Relaxed structures: P63mc ZnO(0001)A on R-3m NaErS2(0001)

8 cells of ZnO(0001)A on 6 of NaErS2(0001), with [11-20] along [1-100]; the film is strained by +4.9% and +4.9% in the plane and −5.7% along its normal. The learned potential PET-MAD placed the film on the substrate, for up to three pairs of terminations. DFT then relaxed up to 6 Å on each side of the interface, with the rest of the substrate held and the rest of the film rigid, and the same atoms of each slab alone.

The interface (18 Er, 18 Na, 72 O, 36 S and 72 Zn atoms), relaxed in r2SCAN+rVV10:
216
Lattice="-5.871 -3.3896 0 5.871 -10.1688 0 0 0 56" pbc="T T F"
Na 1.93 -10.185 7.495
Na -0.027 -6.795 7.495
Na -1.984 -3.406 7.495
S 0.003 -11.295 8.913
S -1.954 -7.906 8.913
S 1.949 -7.914 8.859
S -3.911 -4.516 8.913
S -0.008 -4.524 8.859
S -1.965 -1.135 8.859
Er -0.021 -9.051 10.447
Er 3.93 -9.032 10.392
Er -1.978 -5.661 10.447
Er 1.973 -5.642 10.392
Er -3.935 -2.272 10.447
Er 0.016 -2.252 10.392
S 1.975 -10.156 11.946
S 0.018 -6.767 11.946
S -1.939 -3.377 11.946
S 3.894 -6.79 11.95
S 1.937 -3.4 11.95
S -0.02 -0.011 11.95
Na 0 -11.299 13.73
Na -1.957 -7.909 13.73
Na 1.957 -7.909 13.73
Na -3.914 -4.52 13.73
Na 0 -4.519 13.73
Na -1.957 -1.13 13.73
S 0 -9.039 15.505
S 3.914 -9.039 15.505
S -1.957 -5.649 15.505
S 1.957 -5.649 15.505
S -3.914 -2.26 15.505
S 0 -2.26 15.505
Er 1.957 -10.169 17.002
Er 0 -6.779 17.002
Er 3.914 -6.779 17.002
Er -1.957 -3.39 17.002
Er 1.957 -3.39 17.002
Er 0 0 17.002
S 0 -11.299 18.5
S -1.957 -7.909 18.5
S 1.957 -7.909 18.5
S -3.914 -4.52 18.5
S 0 -4.519 18.5
S -1.957 -1.13 18.5
Na 0 -9.039 20.275
Na 3.914 -9.039 20.275
Na -1.957 -5.649 20.275
Na 1.957 -5.649 20.275
Na -3.914 -2.26 20.275
Na 0 -2.26 20.275
S 0.001 -0.008 22.021
S 1.956 -10.116 22.068
S -0.003 -6.764 22.106
S 3.899 -6.763 22.074
S -1.95 -3.43 22.056
S 1.939 -3.408 22.09
Er 0.012 -11.306 23.521
Er -1.949 -1.161 23.512
Er -1.973 -7.893 23.611
Er 1.956 -7.851 23.581
Er -3.932 -4.538 23.555
Er -0.015 -4.512 23.655
S 3.993 -9.034 25.037
S -3.913 -2.298 24.95
S -0.037 -9.033 25.075
S -1.978 -5.66 25.1
S 1.966 -5.609 25.121
S -0.069 -2.229 25.08
Na 2.056 -10.203 26.216
Na -4.036 -4.352 27.109
Na 1.814 -7.608 27.329
Zn -1.219 -5.954 27.448
Zn -0.971 -9.407 27.507
Zn 4.702 -9.364 27.519
Zn 1.816 -4.457 27.473
Zn -0.991 -2.627 27.473
O -2.071 -7.757 27.907
O 3.745 -11.136 27.962
O 3.953 -7.641 27.992
O 0.634 -5.909 28.013
O -1.959 -4.223 27.983
O 0.884 -2.834 27.981
O 0.657 -12.891 28.106
O 0.915 -9.617 28.069
Zn 1.762 -11.377 28.344
Zn -2.092 -7.737 29.935
Zn 3.78 -7.694 29.932
Zn 0.796 -6.037 29.945
Zn -2.077 -4.344 29.915
Zn 0.899 -2.727 29.916
Zn 3.871 -11.169 30.02
Zn 0.834 -9.353 30.015
Zn 0.733 -13.058 30.063
O 1.84 -11.207 30.428
O -1.101 -9.407 30.477
O 4.691 -9.441 30.494
O 1.834 -7.707 30.464
O -1.149 -6.055 30.472
O -4.018 -4.429 30.485
O 1.853 -4.401 30.472
O -1.062 -2.665 30.473
Zn 1.827 -11.153 32.457
Zn -1.108 -9.458 32.457
Zn 4.763 -9.458 32.457
Zn 1.827 -7.763 32.457
Zn -1.108 -6.069 32.457
Zn -4.044 -4.374 32.457
Zn 1.827 -4.374 32.457
Zn -1.108 -2.679 32.457
O 0.848 -12.847 32.907
O 3.784 -11.152 32.907
O 0.848 -9.457 32.907
O -2.087 -7.763 32.907
O 3.784 -7.763 32.907
O 0.848 -6.068 32.907
O -2.087 -4.373 32.907
O 0.848 -2.678 32.907
Zn 0.849 -12.847 34.91
Zn 3.785 -11.152 34.91
Zn 0.849 -9.457 34.91
Zn -2.086 -7.762 34.91
Zn 3.785 -7.762 34.91
Zn 0.849 -6.067 34.91
Zn -2.086 -4.373 34.91
Zn 0.849 -2.678 34.91
O 1.827 -11.152 35.358
O -1.108 -9.457 35.358
O 4.763 -9.457 35.358
O 1.827 -7.762 35.358
O -1.108 -6.068 35.358
O -4.044 -4.373 35.358
O 1.827 -4.373 35.358
O -1.108 -2.678 35.358
Zn 1.827 -11.153 37.362
Zn -1.108 -9.458 37.362
Zn 4.763 -9.458 37.362
Zn 1.827 -7.763 37.362
Zn -1.108 -6.069 37.362
Zn -4.044 -4.374 37.362
Zn 1.827 -4.374 37.362
Zn -1.108 -2.679 37.362
O 0.848 -12.847 37.811
O 3.784 -11.152 37.811
O 0.848 -9.457 37.811
O -2.087 -7.763 37.811
O 3.784 -7.763 37.811
O 0.848 -6.068 37.811
O -2.087 -4.373 37.811
O 0.848 -2.678 37.811
Zn 0.849 -12.847 39.814
Zn 3.785 -11.152 39.814
Zn 0.849 -9.457 39.814
Zn -2.086 -7.762 39.814
Zn 3.785 -7.762 39.814
Zn 0.849 -6.067 39.814
Zn -2.086 -4.373 39.814
Zn 0.849 -2.678 39.814
O 1.827 -11.152 40.263
O -1.108 -9.457 40.263
O 4.763 -9.457 40.263
O 1.827 -7.762 40.263
O -1.108 -6.068 40.263
O -4.044 -4.373 40.263
O 1.827 -4.373 40.263
O -1.108 -2.678 40.263
Zn 1.827 -11.153 42.266
Zn -1.108 -9.458 42.266
Zn 4.763 -9.458 42.266
Zn 1.827 -7.763 42.266
Zn -1.108 -6.069 42.266
Zn -4.044 -4.374 42.266
Zn 1.827 -4.374 42.266
Zn -1.108 -2.679 42.266
O 0.848 -12.847 42.716
O 3.784 -11.152 42.716
O 0.848 -9.457 42.716
O -2.087 -7.763 42.716
O 3.784 -7.763 42.716
O 0.848 -6.068 42.716
O -2.087 -4.373 42.716
O 0.848 -2.678 42.716
Zn 0.862 -12.869 44.71
Zn 3.784 -11.153 44.671
Zn 0.861 -9.436 44.709
Zn -2.087 -7.763 44.671
Zn 3.76 -7.763 44.711
Zn 0.862 -6.09 44.71
Zn -2.111 -4.374 44.711
Zn 0.861 -2.657 44.709
O 1.825 -11.152 45.122
O -1.107 -9.458 45.123
O 4.763 -9.456 45.121
O -1.107 -6.066 45.121
O 1.825 -4.372 45.122
O -1.107 -2.679 45.123
O 1.827 -7.762 45.352
O -4.043 -4.372 45.352
Zn 1.978 -11.154 47.081
Zn 4.687 -9.585 47.081
Zn -1.18 -9.324 47.081
Zn -1.184 -6.196 47.081
Zn 1.978 -4.375 47.081
Zn -1.18 -2.544 47.081
Zn 1.827 -7.762 47.374
Zn -4.043 -4.372 47.374
O 3.785 -11.149 47.613
O -2.086 -7.76 47.613
O 0.783 -12.731 47.723
O 0.786 -9.569 47.727
O 3.917 -7.758 47.72
O 0.783 -5.951 47.723
O -1.954 -4.368 47.72
O 0.786 -2.79 47.727
Zn -0.131 -11.15 48.468
Zn -0.131 -4.371 48.468

The strained slab of P63mc ZnO(0001)A alone (72 O and 72 Zn atoms), relaxed in r2SCAN+rVV10:
144
Lattice="-5.871 -3.3896 0 5.871 -10.1688 0 0 0 34.56" pbc="T T F"
Zn 1.806 -11.147 6.986
Zn -1.104 -9.466 6.986
Zn 4.767 -9.437 6.985
Zn -1.104 -6.047 6.985
Zn 1.806 -4.367 6.985
Zn -1.104 -2.687 6.986
O 0.775 -12.721 7.147
O 3.78 -11.147 7.11
O 0.775 -9.573 7.148
O -2.091 -7.757 7.11
O 3.92 -7.756 7.147
O 0.775 -5.942 7.147
O -1.952 -4.367 7.147
O 0.775 -2.793 7.148
Zn 0.873 -12.894 9.088
Zn 0.873 -9.403 9.09
Zn 3.72 -7.758 9.088
Zn 0.873 -6.114 9.088
Zn -2.151 -4.369 9.088
Zn 0.873 -2.624 9.09
Zn 3.78 -11.148 9.226
Zn -2.091 -7.758 9.226
O 1.833 -11.148 9.591
O 4.753 -9.462 9.591
O -1.118 -9.445 9.591
O 1.822 -7.758 9.638
O -1.119 -6.072 9.591
O -4.049 -4.369 9.638
O 1.833 -4.369 9.591
O -1.118 -2.665 9.591
Zn 1.822 -11.15 11.598
Zn -1.114 -9.456 11.598
Zn 4.757 -9.456 11.598
Zn 1.822 -7.761 11.598
Zn -1.114 -6.066 11.598
Zn -4.049 -4.371 11.598
Zn 1.822 -4.371 11.598
Zn -1.114 -2.676 11.598
O 0.843 -12.845 12.047
O 3.778 -11.15 12.047
O 0.843 -9.455 12.047
O -2.093 -7.76 12.047
O 3.778 -7.76 12.047
O 0.843 -6.065 12.047
O -2.093 -4.371 12.047
O 0.843 -2.676 12.047
Zn 0.844 -12.844 14.05
Zn 3.779 -11.149 14.05
Zn 0.844 -9.455 14.05
Zn -2.092 -7.76 14.05
Zn 3.779 -7.76 14.05
Zn 0.844 -6.065 14.05
Zn -2.092 -4.37 14.05
Zn 0.844 -2.675 14.05
O 1.822 -11.149 14.499
O -1.114 -9.455 14.499
O 4.757 -9.455 14.499
O 1.822 -7.76 14.499
O -1.114 -6.065 14.499
O -4.049 -4.37 14.499
O 1.822 -4.37 14.499
O -1.114 -2.675 14.499
Zn 1.822 -11.15 16.502
Zn -1.114 -9.456 16.502
Zn 4.757 -9.456 16.502
Zn 1.822 -7.761 16.502
Zn -1.114 -6.066 16.502
Zn -4.049 -4.371 16.502
Zn 1.822 -4.371 16.502
Zn -1.114 -2.676 16.502
O 0.843 -12.845 16.952
O 3.778 -11.15 16.952
O 0.843 -9.455 16.952
O -2.093 -7.76 16.952
O 3.778 -7.76 16.952
O 0.843 -6.065 16.952
O -2.093 -4.371 16.952
O 0.843 -2.676 16.952
Zn 0.844 -12.844 18.955
Zn 3.779 -11.149 18.955
Zn 0.844 -9.455 18.955
Zn -2.092 -7.76 18.955
Zn 3.779 -7.76 18.955
Zn 0.844 -6.065 18.955
Zn -2.092 -4.37 18.955
Zn 0.844 -2.675 18.955
O 1.822 -11.149 19.404
O -1.114 -9.455 19.404
O 4.757 -9.455 19.404
O 1.822 -7.76 19.404
O -1.114 -6.065 19.404
O -4.049 -4.37 19.404
O 1.822 -4.37 19.404
O -1.114 -2.675 19.404
Zn 1.822 -11.15 21.407
Zn -1.114 -9.456 21.407
Zn 4.757 -9.456 21.407
Zn 1.822 -7.761 21.407
Zn -1.114 -6.066 21.407
Zn -4.049 -4.371 21.407
Zn 1.822 -4.371 21.407
Zn -1.114 -2.676 21.407
O 0.843 -12.845 21.856
O 3.778 -11.15 21.856
O 0.843 -9.455 21.856
O -2.093 -7.76 21.856
O 3.778 -7.76 21.856
O 0.843 -6.065 21.856
O -2.093 -4.371 21.856
O 0.843 -2.676 21.856
Zn 3.779 -11.15 23.811
Zn 0.856 -9.434 23.85
Zn -2.092 -7.761 23.811
Zn 0.856 -2.655 23.85
Zn 0.856 -12.867 23.851
Zn 3.754 -7.761 23.852
Zn 0.856 -6.088 23.851
Zn -2.117 -4.371 23.852
O 1.82 -11.149 24.263
O -1.113 -9.456 24.263
O 4.758 -9.453 24.262
O -1.113 -6.064 24.262
O 1.82 -4.37 24.263
O -1.113 -2.677 24.263
O 1.822 -7.76 24.493
O -4.049 -4.37 24.493
Zn 1.973 -11.152 26.222
Zn 4.682 -9.583 26.222
Zn -1.186 -9.321 26.222
Zn -1.189 -6.193 26.222
Zn 1.973 -4.372 26.222
Zn -1.186 -2.542 26.222
Zn 1.822 -7.759 26.514
Zn -4.049 -4.37 26.514
O 3.78 -11.147 26.754
O -2.091 -7.757 26.754
O 0.778 -12.728 26.864
O 0.781 -9.567 26.868
O 3.912 -7.756 26.861
O 0.778 -5.949 26.864
O -1.959 -4.366 26.861
O 0.781 -2.788 26.868
Zn -0.137 -11.148 27.608
Zn -0.137 -4.368 27.608

The interface (18 Er, 18 Na, 72 O, 36 S and 72 Zn atoms), relaxed in r2SCAN+rVV10:
216
Lattice="-5.871 -3.3896 0 5.871 -10.1688 0 0 0 56" pbc="T T F"
Na 1.93 -10.185 6.97
Na -0.027 -6.795 6.97
Na -1.984 -3.406 6.97
S 1.949 -7.914 8.334
S -0.008 -4.524 8.334
S -1.965 -1.135 8.334
S 0.003 -11.295 8.388
S -1.954 -7.906 8.388
S -3.911 -4.516 8.388
Er -0.021 -9.051 9.922
Er 3.93 -9.032 9.867
Er -1.978 -5.661 9.922
Er 1.973 -5.642 9.867
Er -3.935 -2.272 9.922
Er 0.016 -2.252 9.867
S 1.975 -10.156 11.422
S 0.018 -6.767 11.422
S 3.894 -6.79 11.425
S -1.939 -3.377 11.422
S 1.937 -3.4 11.425
S -0.02 -0.011 11.425
Na 0 -11.299 13.205
Na -1.957 -7.909 13.205
Na 1.957 -7.909 13.205
Na -3.914 -4.52 13.205
Na 0 -4.519 13.205
Na -1.957 -1.13 13.205
S 0 -9.039 14.981
S 3.914 -9.039 14.981
S -1.957 -5.649 14.981
S 1.957 -5.649 14.981
S -3.914 -2.26 14.981
S 0 -2.26 14.981
Er 1.957 -10.169 16.478
Er 0 -6.779 16.478
Er 3.914 -6.779 16.478
Er -1.957 -3.39 16.478
Er 1.957 -3.39 16.478
Er 0 0 16.478
S 0 -11.299 17.975
S -1.957 -7.909 17.975
S 1.957 -7.909 17.975
S -3.914 -4.52 17.975
S 0 -4.519 17.975
S -1.957 -1.13 17.975
Na 0 -9.039 19.75
Na 3.914 -9.039 19.75
Na -1.957 -5.649 19.75
Na 1.957 -5.649 19.75
Na -3.914 -2.26 19.75
Na 0 -2.26 19.75
S 1.943 -10.167 21.505
S -1.946 -10.148 21.527
S -3.895 -6.784 21.532
S -0.011 -6.784 21.541
S -5.861 -3.39 21.5
S -1.961 -3.408 21.508
Er -0.019 -11.31 23.045
Er 1.98 -7.907 23.035
Er 0.011 -4.503 23.047
Er -1.944 -1.128 22.993
Er -1.959 -7.909 23.091
Er -3.931 -4.539 23.054
S 0.042 -9.072 24.543
S 3.916 -9.06 24.492
S 1.971 -5.646 24.49
S -3.92 -2.275 24.451
S -0.024 -2.251 24.511
S -1.966 -5.596 24.55
Na 0.02 -6.762 25.942
Na 2.143 -10.367 26.121
Na -2.025 -3.082 26.23
O 3.046 -11.678 27.848
O 0.13 -6.629 28.044
Zn -3.716 -2.994 28.929
Zn -1.082 -1.48 28.901
Zn -0.763 -8.113 28.984
Zn 1.871 -6.583 28.962
Zn -0.73 -5.131 29.021
Zn 2.22 -10.219 29.08
O -1.93 -9.825 29.329
Zn -3.903 -6.413 29.333
O -4.879 -4.718 29.289
Zn -0.958 -11.515 29.373
O -1.715 -3.423 29.394
O 1.254 -8.55 29.474
O 0.943 -11.685 29.573
O 4.125 -9.862 29.573
O -2.022 -6.584 29.581
O 1.175 -4.738 29.576
Zn -1.914 -9.853 31.406
Zn 1.12 -8.321 31.424
Zn -4.845 -4.777 31.38
Zn -1.818 -3.238 31.381
Zn 1.074 -11.658 31.542
Zn 4.03 -9.957 31.541
Zn -1.875 -6.558 31.53
Zn 1.084 -4.851 31.527
O -0.919 -11.577 31.916
O -0.853 -8.253 31.915
O 2.042 -6.579 31.918
O -3.863 -6.48 31.93
O -3.783 -3.177 31.907
O -0.888 -1.509 31.91
O 2.084 -9.996 31.966
O -0.865 -4.891 31.959
Zn -0.882 -11.641 33.922
Zn 2.053 -9.946 33.922
Zn -0.882 -8.251 33.922
Zn -3.818 -6.557 33.922
Zn 2.053 -6.557 33.922
Zn -0.882 -4.862 33.922
Zn -3.818 -3.167 33.922
Zn -0.882 -1.472 33.922
O 1.075 -11.64 34.372
O -1.861 -9.945 34.372
O 4.01 -9.945 34.372
O 1.075 -8.251 34.372
O -1.861 -6.556 34.372
O -4.796 -4.861 34.372
O 1.074 -4.861 34.372
O -1.861 -3.166 34.372
Zn 1.075 -11.64 36.375
Zn -1.86 -9.945 36.375
Zn 4.011 -9.945 36.375
Zn 1.075 -8.25 36.375
Zn -1.86 -6.555 36.375
Zn -4.795 -4.861 36.375
Zn 1.076 -4.861 36.375
Zn -1.86 -3.166 36.375
O -0.882 -11.64 36.824
O 2.054 -9.945 36.824
O -0.882 -8.25 36.824
O -3.817 -6.556 36.824
O 2.054 -6.556 36.824
O -0.882 -4.861 36.824
O -3.817 -3.166 36.824
O -0.882 -1.471 36.824
Zn -0.882 -11.641 38.827
Zn 2.053 -9.946 38.827
Zn -0.882 -8.251 38.827
Zn -3.818 -6.557 38.827
Zn 2.053 -6.557 38.827
Zn -0.882 -4.862 38.827
Zn -3.818 -3.167 38.827
Zn -0.882 -1.472 38.827
O 1.075 -11.64 39.276
O -1.861 -9.945 39.276
O 4.01 -9.945 39.276
O 1.075 -8.251 39.276
O -1.861 -6.556 39.276
O -4.796 -4.861 39.276
O 1.074 -4.861 39.276
O -1.861 -3.166 39.276
Zn 1.075 -11.64 41.279
Zn -1.86 -9.945 41.279
Zn 4.011 -9.945 41.279
Zn 1.075 -8.25 41.279
Zn -1.86 -6.555 41.279
Zn -4.795 -4.861 41.279
Zn 1.076 -4.861 41.279
Zn -1.86 -3.166 41.279
O -0.882 -11.64 41.728
O 2.054 -9.945 41.728
O -0.882 -8.25 41.728
O -3.817 -6.556 41.728
O 2.054 -6.556 41.728
O -0.882 -4.861 41.728
O -3.817 -3.166 41.728
O -0.882 -1.471 41.728
Zn -0.882 -11.641 43.731
Zn 2.053 -9.946 43.731
Zn -0.882 -8.251 43.731
Zn -3.818 -6.557 43.731
Zn 2.053 -6.557 43.731
Zn -0.882 -4.862 43.731
Zn -3.818 -3.167 43.731
Zn -0.882 -1.472 43.731
O 1.075 -11.64 44.181
O -1.861 -9.945 44.181
O 4.01 -9.945 44.181
O 1.075 -8.251 44.181
O -1.861 -6.556 44.181
O -4.796 -4.861 44.181
O 1.074 -4.861 44.181
O -1.861 -3.166 44.181
Zn 1.091 -11.613 46.164
Zn -1.859 -9.946 46.163
Zn 3.98 -9.946 46.165
Zn 1.092 -8.279 46.165
Zn -1.891 -6.556 46.165
Zn -4.779 -4.89 46.165
Zn 1.091 -4.834 46.164
Zn -1.859 -3.167 46.163
O 2.054 -9.946 46.623
O -3.817 -6.556 46.623
O -0.891 -11.623 46.665
O -0.891 -8.266 46.663
O 2.074 -6.554 46.663
O -0.891 -4.844 46.665
O -3.797 -3.165 46.663
O -0.891 -1.487 46.663
Zn -0.711 -11.943 48.597
Zn -0.711 -7.954 48.596
Zn 1.708 -6.554 48.595
Zn -0.711 -5.163 48.597
Zn -4.163 -3.164 48.595
Zn -0.711 -1.175 48.596
Zn 2.051 -9.947 48.672
Zn -3.82 -6.558 48.672
O 1.089 -11.61 49.047
O 3.974 -9.947 49.042
O 1.092 -8.28 49.042
O -1.897 -6.558 49.042
O -4.779 -4.89 49.042
O 1.089 -4.83 49.047

The strained slab of P63mc ZnO(0001)A alone (72 O and 72 Zn atoms), relaxed in r2SCAN+rVV10:
144
Lattice="-5.871 -3.3896 0 5.871 -10.1688 0 0 0 34.56" pbc="T T F"
O 3.071 -11.703 6.774
O 0.135 -6.62 6.774
Zn 2.218 -10.227 7.737
Zn -0.752 -8.115 7.692
Zn 1.873 -6.599 7.692
Zn -0.717 -5.143 7.737
Zn -3.687 -3.029 7.692
Zn -1.061 -1.515 7.693
Zn -0.964 -11.495 8.128
O -1.939 -9.806 8.062
Zn -3.899 -6.41 8.128
O -4.874 -4.721 8.062
O 1.26 -8.567 8.204
O -1.675 -3.482 8.204
O 0.924 -11.67 8.322
O 4.114 -9.829 8.321
O -2.011 -6.586 8.321
O 1.179 -4.744 8.321
Zn -1.912 -9.854 10.16
Zn 1.122 -8.331 10.163
Zn -4.848 -4.77 10.16
Zn -1.813 -3.247 10.163
Zn 1.076 -11.649 10.28
Zn 4.018 -9.95 10.28
Zn -1.859 -6.564 10.28
Zn 1.083 -4.865 10.28
O -0.92 -11.573 10.677
O 2.08 -9.99 10.728
O -0.849 -8.257 10.67
O 2.043 -6.587 10.67
O -3.855 -6.489 10.677
O -0.855 -4.906 10.728
O -3.784 -3.172 10.67
O -0.892 -1.502 10.67
Zn -0.879 -11.646 12.683
Zn 2.056 -9.951 12.683
Zn -0.879 -8.256 12.683
Zn -3.815 -6.561 12.683
Zn 2.056 -6.561 12.683
Zn -0.879 -4.866 12.683
Zn -3.815 -3.172 12.683
Zn -0.879 -1.477 12.683
O 1.077 -11.645 13.132
O -1.858 -9.95 13.132
O 4.013 -9.95 13.132
O 1.077 -8.255 13.132
O -1.858 -6.56 13.132
O -4.794 -4.866 13.132
O 1.077 -4.865 13.132
O -1.858 -3.171 13.132
Zn 1.078 -11.644 15.136
Zn -1.857 -9.95 15.136
Zn 4.014 -9.95 15.136
Zn 1.078 -8.255 15.136
Zn -1.857 -6.56 15.136
Zn -4.793 -4.865 15.136
Zn 1.078 -4.865 15.136
Zn -1.857 -3.17 15.136
O -0.879 -11.645 15.584
O 2.056 -9.95 15.584
O -0.879 -8.255 15.584
O -3.815 -6.56 15.584
O 2.056 -6.56 15.584
O -0.879 -4.865 15.584
O -3.815 -3.171 15.584
O -0.879 -1.476 15.584
Zn -0.879 -11.646 17.587
Zn 2.056 -9.951 17.587
Zn -0.879 -8.256 17.587
Zn -3.815 -6.561 17.587
Zn 2.056 -6.561 17.587
Zn -0.879 -4.866 17.587
Zn -3.815 -3.172 17.587
Zn -0.879 -1.477 17.587
O 1.077 -11.645 18.037
O -1.858 -9.95 18.037
O 4.013 -9.95 18.037
O 1.077 -8.255 18.037
O -1.858 -6.56 18.037
O -4.794 -4.866 18.037
O 1.077 -4.865 18.037
O -1.858 -3.171 18.037
Zn 1.078 -11.644 20.04
Zn -1.857 -9.95 20.04
Zn 4.014 -9.95 20.04
Zn 1.078 -8.255 20.04
Zn -1.857 -6.56 20.04
Zn -4.793 -4.865 20.04
Zn 1.078 -4.865 20.04
Zn -1.857 -3.17 20.04
O -0.879 -11.645 20.489
O 2.056 -9.95 20.489
O -0.879 -8.255 20.489
O -3.815 -6.56 20.489
O 2.056 -6.56 20.489
O -0.879 -4.865 20.489
O -3.815 -3.171 20.489
O -0.879 -1.476 20.489
Zn -0.879 -11.646 22.492
Zn 2.056 -9.951 22.492
Zn -0.879 -8.256 22.492
Zn -3.815 -6.561 22.492
Zn 2.056 -6.561 22.492
Zn -0.879 -4.866 22.492
Zn -3.815 -3.172 22.492
Zn -0.879 -1.477 22.492
O 1.077 -11.645 22.941
O -1.858 -9.95 22.941
O 4.013 -9.95 22.941
O 1.077 -8.255 22.941
O -1.858 -6.56 22.941
O -4.794 -4.866 22.941
O 1.077 -4.865 22.941
O -1.858 -3.171 22.941
Zn 1.094 -11.618 24.925
Zn -1.857 -9.951 24.924
Zn 3.982 -9.95 24.925
Zn 1.094 -8.284 24.925
Zn -1.889 -6.561 24.925
Zn -4.777 -4.894 24.925
Zn 1.094 -4.838 24.925
Zn -1.857 -3.172 24.924
O -0.888 -11.627 25.426
O 2.057 -9.95 25.384
O -0.888 -8.271 25.423
O -3.814 -6.561 25.384
O 2.077 -6.559 25.423
O -0.888 -4.848 25.426
O -3.794 -3.169 25.423
O -0.888 -1.492 25.423
Zn -0.708 -11.947 27.358
Zn 2.054 -9.952 27.433
Zn -0.709 -7.958 27.357
Zn -3.817 -6.562 27.433
Zn 1.71 -6.558 27.356
Zn -0.708 -5.168 27.358
Zn -4.16 -3.169 27.356
Zn -0.709 -1.179 27.357
O 1.092 -11.614 27.808
O 3.977 -9.952 27.803
O 1.095 -8.284 27.802
O -1.894 -6.562 27.803
O -4.776 -4.895 27.802
O 1.092 -4.835 27.808
